Relaxed surfaces of AgNaBaSiO4 (P-421m)

Miller indices refer to the conventional cell with roughly a = 5.8 Å, c = 7.0 Å. A slab's termination, or an adsorbate's site, needn't be the most stable one. Unless it was free, the lattice is the bulk crystal's, which may come from another functional.

A (001) slab (4 Ag, 4 Ba, 4 Na, 16 O and 4 Si atoms), relaxed in r2SCAN:
32
Lattice="5.7411 0 0 0 5.7411 0 0 0 29.7514" pbc="T T F"
Ag 2.871 2.871 8.368
O 4.685 1.934 8.805
O 1.056 3.807 8.805
Ba 2.871 0 9.722
Si 0 2.871 9.676
O 0.923 1.883 10.626
O 4.818 3.858 10.626
Na 0 0 11.367
Na 2.871 2.871 11.383
O 3.818 0.954 12.13
O 1.923 4.787 12.13
Si 2.871 0 13.063
Ba 0 2.871 13.114
O 1.91 0.959 14.008
O 3.831 4.782 14.008
Ag 0 0 14.873
Ag 2.871 2.871 14.878
O 4.78 1.912 15.744
O 0.961 3.829 15.744
Ba 2.871 0 16.637
Si 0 2.871 16.688
O 0.947 1.916 17.621
O 4.794 3.825 17.621
Na 0 0 18.368
Na 2.871 2.871 18.384
O 3.794 0.988 19.125
O 1.947 4.753 19.125
Ba 0 2.871 20.029
Si 2.871 0 20.076
O 1.814 0.937 20.947
O 3.927 4.804 20.947
Ag 0 0 21.383

A (001) slab with CO added as an adsorbate (8 Ag, 8 Ba, 1 C, 8 Na, 33 O and 8 Si atoms), relaxed in r2SCAN with the first 34 atoms held:
66
Lattice="5.7411 5.7411 0 -5.7411 5.7411 0 0 0 29.7514" pbc="T T F"
Ag -2.871 2.871 7.118
Ag 2.871 2.871 7.118
O -1.056 1.934 7.555
O 1.056 3.807 7.555
O -1.056 7.675 7.555
O 1.056 9.549 7.555
Si 0 2.871 8.426
Si 0 8.612 8.426
Ba -2.871 5.741 8.472
Ba 2.871 5.741 8.472
O 0.923 1.883 9.376
O -0.923 3.858 9.376
O 0.923 7.624 9.376
O -0.923 9.599 9.376
Na 0 0 10.117
Na -2.871 2.871 10.133
Na 2.871 2.871 10.133
Na 0 5.741 10.117
O -3.818 4.787 10.88
O 1.923 4.787 10.88
O -1.923 6.695 10.88
O 3.818 6.695 10.88
Si -2.871 5.741 11.813
Si 2.871 5.741 11.813
Ba 0 2.871 11.864
Ba 0 8.612 11.864
O -1.91 4.782 12.758
O 3.831 4.782 12.758
O -3.831 6.7 12.758
O 1.91 6.7 12.758
Ag 0 0 13.623
Ag -2.871 2.871 13.628
Ag 2.871 2.871 13.628
Ag 0 5.741 13.623
O -0.964 1.896 14.52
O 0.953 3.823 14.497
O -0.964 7.65 14.514
O 0.942 9.571 14.456
Ba -2.893 5.747 15.377
Ba 2.894 5.706 15.355
Si 0.01 8.62 15.436
Si 0.007 2.86 15.456
O 1.002 7.673 16.334
O 0.96 1.917 16.388
O -0.944 3.802 16.392
O -0.926 9.576 16.388
Na -0.015 5.758 17.011
Na -2.818 2.843 17.142
Na 0.014 0.034 17.22
Na -2.872 8.605 17.248
O -3.778 4.753 17.826
O 1.886 4.834 17.803
O -1.888 6.686 17.792
O 3.819 6.678 18.086
Si -2.854 5.763 18.756
Si 2.672 5.812 18.842
Ba 0.128 8.629 18.772
Ba -0.009 2.912 18.852
O -3.878 6.803 19.531
O -1.9 4.802 19.702
O 1.644 6.765 19.668
O 3.306 4.666 19.93
Ag -0.163 5.819 20.246
Ag -5.464 5.821 20.459
C 4.407 4.577 20.731
O -1.17 9.238 21.283

A (001) slab with CO added as an adsorbate (8 Ag, 8 Ba, 1 C, 8 Na, 33 O and 8 Si atoms), relaxed in r2SCAN with the first 34 atoms held:
66
Lattice="5.7411 5.7411 0 -5.7411 5.7411 0 0 0 29.7514" pbc="T T F"
Ag -2.871 2.871 7.118
Ag 2.871 2.871 7.118
O -1.056 1.934 7.555
O 1.056 3.807 7.555
O -1.056 7.675 7.555
O 1.056 9.549 7.555
Si 0 2.871 8.426
Si 0 8.612 8.426
Ba -2.871 5.741 8.472
Ba 2.871 5.741 8.472
O 0.923 1.883 9.376
O -0.923 3.858 9.376
O 0.923 7.624 9.376
O -0.923 9.599 9.376
Na 0 0 10.117
Na -2.871 2.871 10.133
Na 2.871 2.871 10.133
Na 0 5.741 10.117
O -3.818 4.787 10.88
O 1.923 4.787 10.88
O -1.923 6.695 10.88
O 3.818 6.695 10.88
Si -2.871 5.741 11.813
Si 2.871 5.741 11.813
Ba 0 2.871 11.864
Ba 0 8.612 11.864
O -1.91 4.782 12.758
O 3.831 4.782 12.758
O -3.831 6.7 12.758
O 1.91 6.7 12.758
Ag 0 0 13.623
Ag -2.871 2.871 13.628
Ag 2.871 2.871 13.628
Ag 0 5.741 13.623
O -0.951 1.914 14.483
O 0.963 3.836 14.515
O -0.97 7.638 14.537
O 0.938 9.558 14.457
Si -0.005 2.87 15.45
Ba -2.887 5.715 15.381
Ba 2.881 5.752 15.352
Si 0.007 8.617 15.448
O 0.936 1.912 16.384
O -0.971 3.803 16.379
O 0.983 7.692 16.38
O -0.931 9.586 16.383
Na -0.025 5.755 17.052
Na -2.874 8.607 17.104
Na 0.005 0.023 17.163
Na -2.838 2.859 17.246
O -3.81 4.774 17.848
O 1.898 4.793 17.767
O -1.92 6.714 17.808
O 3.826 6.668 17.99
Ba 0.04 2.834 18.844
Si -2.844 5.747 18.774
Si 2.706 5.784 18.778
Ba 0.018 8.69 18.79
O -1.832 4.752 19.63
O 1.679 6.773 19.583
O -3.823 6.735 19.654
O 3.468 4.686 19.816
Ag -0.085 5.768 20.15
Ag -5.427 5.775 20.581
C 4.186 5.023 21.018
O 3.632 4.828 22.056

A (001) slab with CO added as an adsorbate (8 Ag, 8 Ba, 1 C, 8 Na, 33 O and 8 Si atoms), relaxed in r2SCAN with the first 34 atoms held:
66
Lattice="5.7411 5.7411 0 -5.7411 5.7411 0 0 0 29.7514" pbc="T T F"
Ag -2.871 2.871 7.118
Ag 2.871 2.871 7.118
O -1.056 1.934 7.555
O 1.056 3.807 7.555
O -1.056 7.675 7.555
O 1.056 9.549 7.555
Si 0 2.871 8.426
Si 0 8.612 8.426
Ba -2.871 5.741 8.472
Ba 2.871 5.741 8.472
O 0.923 1.883 9.376
O -0.923 3.858 9.376
O 0.923 7.624 9.376
O -0.923 9.599 9.376
Na 0 0 10.117
Na -2.871 2.871 10.133
Na 2.871 2.871 10.133
Na 0 5.741 10.117
O -3.818 4.787 10.88
O 1.923 4.787 10.88
O -1.923 6.695 10.88
O 3.818 6.695 10.88
Si -2.871 5.741 11.813
Si 2.871 5.741 11.813
Ba 0 2.871 11.864
Ba 0 8.612 11.864
O -1.91 4.782 12.758
O 3.831 4.782 12.758
O -3.831 6.7 12.758
O 1.91 6.7 12.758
Ag 0 0 13.623
Ag -2.871 2.871 13.628
Ag 2.871 2.871 13.628
Ag 0 5.741 13.623
O -0.974 1.912 14.512
O 0.968 3.808 14.478
O -0.969 7.674 14.482
O 0.973 9.57 14.513
Si 0.014 2.862 15.44
Ba 2.898 5.692 15.392
Ba -2.897 5.788 15.393
Si -0.013 8.621 15.442
O 0.942 1.9 16.384
O -0.91 3.842 16.367
O 0.913 7.64 16.369
O -0.939 9.582 16.389
Na -2.868 2.87 16.851
Na -0.001 5.741 17.127
Na -2.87 8.609 17.244
Na 0.002 0.004 17.361
O -3.731 4.637 17.857
O 1.985 4.778 17.888
O -1.986 6.699 17.887
O 3.728 6.843 17.862
Ba -0.147 2.838 18.768
Si -2.94 5.727 18.818
Si 2.922 5.762 18.819
Ba 0.158 8.644 18.766
O 4.161 4.897 19.523
O -4.187 6.598 19.495
O -1.909 4.914 19.834
O 1.878 6.58 19.816
Ag -0.015 5.745 20.131
Ag 5.699 5.723 20.832
C -5.45 5.806 22.807
O -5.143 5.89 23.893

A (001) slab (8 Ag, 8 Ba, 8 Na, 32 O and 8 Si atoms), relaxed in r2SCAN with the first 34 atoms held:
64
Lattice="5.7411 5.7411 0 -5.7411 5.7411 0 0 0 29.7514" pbc="T T F"
Ag -2.871 2.871 7.118
Ag 2.871 2.871 7.118
O -1.056 1.934 7.555
O 1.056 3.807 7.555
O -1.056 7.675 7.555
O 1.056 9.549 7.555
Si 0 2.871 8.426
Si 0 8.612 8.426
Ba -2.871 5.741 8.472
Ba 2.871 5.741 8.472
O 0.923 1.883 9.376
O -0.923 3.858 9.376
O 0.923 7.624 9.376
O -0.923 9.599 9.376
Na 0 0 10.117
Na -2.871 2.871 10.133
Na 2.871 2.871 10.133
Na 0 5.741 10.117
O -3.818 4.787 10.88
O 1.923 4.787 10.88
O -1.923 6.695 10.88
O 3.818 6.695 10.88
Si -2.871 5.741 11.813
Si 2.871 5.741 11.813
Ba 0 2.871 11.864
Ba 0 8.612 11.864
O -1.91 4.782 12.758
O 3.831 4.782 12.758
O -3.831 6.7 12.758
O 1.91 6.7 12.758
Ag 0 0 13.623
Ag -2.871 2.871 13.628
Ag 2.871 2.871 13.628
Ag 0 5.741 13.623
O -0.958 1.914 14.49
O 0.964 3.832 14.496
O -0.958 7.654 14.492
O 0.963 9.572 14.494
Si 0 2.873 15.437
Ba -2.869 5.741 15.385
Ba 2.872 5.744 15.386
Si 0.001 8.614 15.437
O 0.945 1.92 16.374
O -0.95 3.826 16.367
O 0.948 7.661 16.373
O -0.948 9.567 16.368
Na 0 0 17.113
Na -2.87 2.873 17.141
Na 2.871 2.873 17.134
Na 0 5.742 17.109
O -3.793 4.757 17.872
O 1.946 4.754 17.875
O -1.945 6.732 17.874
O 3.794 6.729 17.872
Ba 0.002 2.871 18.779
Si -2.869 5.744 18.823
Si 2.872 5.74 18.824
Ba 0.002 8.612 18.778
O -1.812 4.805 19.691
O 3.932 4.803 19.691
O -3.925 6.68 19.694
O 1.818 6.677 19.697
Ag 0.003 0.002 20.136
Ag 0.001 5.744 20.129
